Relaxed structures: I4/mmm Pt2Si(101) on Cmcm YSi(111)

7 cells of Pt2Si(101) on 3 of YSi(111), with [10-1] along [11-2]; the film is strained by −0.4% and −4.1% in the plane and +2.7% along its normal. The learned potential PET-MAD placed the film on the substrate, for up to three pairs of terminations. DFT then relaxed up to 6 Å on each side of the interface, with the rest of the substrate held and the rest of the film rigid, and the same atoms of each slab alone.

The interface (56 Pt, 58 Si and 30 Y atoms), relaxed in r2SCAN+rVV10:
144
Lattice="-4.071 5.5152 0 -12.9706 -5.5152 0 0 0 38.4" pbc="T T F"
Si -13.969 -3.34 6.598
Si -8.289 -3.34 6.598
Si -6.679 2.175 6.598
Y -12.527 -0.719 6.834
Y -6.846 -0.719 6.834
Y -5.237 4.796 6.834
Y -11.154 -4.028 7.406
Y -9.545 1.487 7.406
Y -3.864 1.487 7.406
Si -15.321 -1.49 7.468
Si -9.64 -1.49 7.468
Si -3.96 -1.49 7.468
Si -13.91 -0.582 9.362
Si -8.23 -0.582 9.362
Si -2.549 -0.582 9.362
Y -14.049 -3.53 9.539
Y -8.368 -3.53 9.539
Y -6.759 1.985 9.539
Y -11.121 -1.397 10.128
Y -5.441 -1.397 10.128
Y -3.831 4.118 10.128
Si -11.286 -4.337 10.308
Si -9.676 1.178 10.308
Si -3.996 1.178 10.308
Si -9.817 -3.464 12.095
Si -8.208 2.051 12.095
Si -2.527 2.051 12.095
Y -14.063 -0.89 12.273
Y -8.382 -0.89 12.273
Y -2.702 -0.89 12.273
Y -12.73 -4.272 12.877
Y -11.121 1.243 12.877
Y -5.44 1.243 12.877
Si -11.295 -1.698 13.055
Si -5.615 -1.698 13.055
Si -4.005 3.817 13.055
Si -15.51 -0.804 14.895
Si -9.837 -0.808 14.853
Si -4.142 -0.811 14.863
Y -10.016 -3.725 15.027
Y -8.372 1.759 15.011
Y -2.707 1.784 15.041
Y -7.045 -1.586 15.538
Y -5.447 3.942 15.581
Y -12.751 -1.555 15.686
Si -11.258 0.958 15.748
Si -12.897 -4.522 15.816
Si -5.553 0.965 15.831
Si -9.821 1.83 17.575
Si -11.494 -3.539 17.667
Si -4.179 1.796 17.713
Y -4.255 -1.176 17.919
Y -15.714 -1.006 17.928
Y -9.97 -1.033 17.931
Si -7.141 -1.88 18.226
Y -12.728 1.239 18.218
Y -1.369 1.123 18.317
Si -5.58 3.635 18.316
Y -7.041 0.978 18.37
Si -12.912 -1.678 18.605
Pt -11.066 -4.027 20.08
Pt -4.693 0.787 20.111
Pt -11.584 -0.176 20.348
Pt -14.607 -2.388 20.358
Pt -8.008 -1.694 20.361
Pt -8.418 2.346 20.417
Pt -5.234 4.678 20.398
Si -5.681 -1.293 20.892
Si -9.313 0.207 20.983
Si -15.964 -0.557 21.09
Si -6.153 2.548 21.059
Si -12.383 -2.233 21.204
Si -2.537 1.007 21.166
Si -12.939 1.711 21.172
Pt -7.009 0.438 21.942
Pt -13.25 -4.292 22.041
Pt -10.167 -1.957 22.043
Pt -3.449 -1.074 22.007
Pt -10.672 1.993 21.994
Pt -3.888 2.809 22.011
Pt -13.788 -0.327 22.081
Pt -5.684 -1.415 23.591
Pt -9.258 0.165 23.607
Pt -6.155 2.519 23.608
Pt -12.395 -2.209 23.679
Pt -16.005 -0.636 23.668
Pt -2.545 0.958 23.672
Pt -12.868 1.736 23.687
Si -13.269 -4.319 24.516
Si -10.14 -1.938 24.503
Si -3.438 -1.171 24.473
Si -13.751 -0.376 24.521
Si -7.015 0.408 24.461
Si -10.604 1.994 24.47
Si -3.915 2.773 24.495
Pt -11.023 -4.062 25.346
Pt -14.621 -2.486 25.346
Pt -7.899 -1.698 25.346
Pt -11.496 -0.123 25.346
Pt -4.774 0.665 25.346
Pt -8.372 2.241 25.346
Pt -5.248 4.605 25.346
Pt -13.201 -4.421 27.005
Pt -10.077 -2.057 27.005
Pt -3.355 -1.269 27.005
Pt -13.675 -0.482 27.005
Pt -6.953 0.306 27.005
Pt -10.55 1.882 27.005
Pt -3.828 2.67 27.005
Si -10.953 -4.163 27.851
Si -14.551 -2.588 27.851
Si -7.829 -1.8 27.851
Si -11.426 -0.224 27.851
Si -4.704 0.564 27.851
Si -8.302 2.139 27.851
Si -5.178 4.503 27.851
Pt -12.298 -2.336 28.696
Pt -5.576 -1.548 28.696
Pt -15.895 -0.76 28.696
Pt -9.173 0.028 28.696
Pt -2.451 0.816 28.696
Pt -12.771 1.604 28.696
Pt -6.049 2.392 28.696
Pt -10.946 -4.183 30.302
Pt -14.544 -2.607 30.302
Pt -7.822 -1.819 30.302
Pt -11.42 -0.243 30.302
Pt -4.698 0.545 30.302
Pt -8.295 2.12 30.302
Pt -5.171 4.484 30.302
Si -12.309 -2.346 31.273
Si -5.587 -1.558 31.273
Si -15.907 -0.77 31.273
Si -9.185 0.018 31.273
Si -2.463 0.806 31.273
Si -12.783 1.594 31.273
Si -6.061 2.381 31.273
Pt -13.186 -4.448 31.858
Pt -10.062 -2.084 31.858
Pt -3.34 -1.296 31.858
Pt -13.659 -0.508 31.858
Pt -6.937 0.28 31.858
Pt -10.535 1.855 31.858
Pt -3.813 2.643 31.858

The strained slab of I4/mmm Pt2Si(101) alone (56 Pt and 28 Si atoms), relaxed in r2SCAN+rVV10:
84
Lattice="-4.071 5.5152 0 -12.9706 -5.5152 0 0 0 25.6" pbc="T T F"
Pt -11.021 -4.026 7.102
Pt -14.618 -2.45 7.102
Pt -7.896 -1.662 7.102
Pt -11.494 -0.086 7.102
Pt -4.772 0.702 7.102
Pt -8.37 2.278 7.102
Pt -5.245 4.641 7.102
Si -12.37 -2.19 7.702
Si -5.648 -1.402 7.703
Si -15.967 -0.614 7.703
Si -9.245 0.174 7.702
Si -2.523 0.962 7.702
Si -12.843 1.75 7.702
Si -6.121 2.537 7.702
Pt -13.257 -4.29 8.648
Pt -10.133 -1.926 8.648
Pt -3.411 -1.138 8.648
Pt -13.73 -0.351 8.648
Pt -7.009 0.437 8.648
Pt -10.606 2.013 8.648
Pt -3.884 2.801 8.648
Pt -12.378 -2.199 10.261
Pt -5.656 -1.411 10.261
Pt -15.976 -0.624 10.261
Pt -9.254 0.164 10.261
Pt -2.532 0.952 10.261
Pt -12.851 1.74 10.261
Pt -6.129 2.528 10.261
Si -13.254 -4.307 11.114
Si -10.13 -1.944 11.114
Si -3.408 -1.156 11.114
Si -13.727 -0.368 11.114
Si -7.005 0.42 11.114
Si -10.603 1.995 11.114
Si -3.881 2.783 11.114
Pt -11.007 -4.052 11.973
Pt -14.604 -2.476 11.973
Pt -7.882 -1.688 11.973
Pt -11.48 -0.112 11.973
Pt -4.758 0.675 11.973
Pt -8.356 2.251 11.973
Pt -5.231 4.615 11.973
Pt -13.185 -4.411 13.632
Pt -10.061 -2.047 13.632
Pt -3.339 -1.259 13.632
Pt -13.658 -0.471 13.632
Pt -6.936 0.317 13.632
Pt -10.534 1.892 13.632
Pt -3.812 2.68 13.632
Si -10.937 -4.153 14.478
Si -14.534 -2.578 14.478
Si -7.812 -1.79 14.478
Si -11.41 -0.214 14.478
Si -4.688 0.574 14.478
Si -8.286 2.15 14.478
Si -5.161 4.513 14.478
Pt -12.281 -2.326 15.323
Pt -5.559 -1.538 15.323
Pt -15.879 -0.75 15.323
Pt -9.157 0.038 15.323
Pt -2.435 0.826 15.323
Pt -12.755 1.614 15.323
Pt -6.033 2.402 15.323
Pt -10.93 -4.173 16.928
Pt -14.528 -2.597 16.928
Pt -7.806 -1.809 16.928
Pt -11.403 -0.233 16.928
Pt -4.681 0.555 16.928
Pt -8.279 2.131 16.928
Pt -5.155 4.494 16.928
Si -12.293 -2.336 17.9
Si -5.571 -1.548 17.9
Si -15.891 -0.76 17.9
Si -9.169 0.028 17.9
Si -2.447 0.816 17.9
Si -12.767 1.604 17.9
Si -6.045 2.392 17.9
Pt -13.17 -4.437 18.485
Pt -10.045 -2.074 18.485
Pt -3.323 -1.286 18.485
Pt -13.643 -0.498 18.485
Pt -6.921 0.29 18.485
Pt -10.519 1.866 18.485
Pt -3.797 2.654 18.485
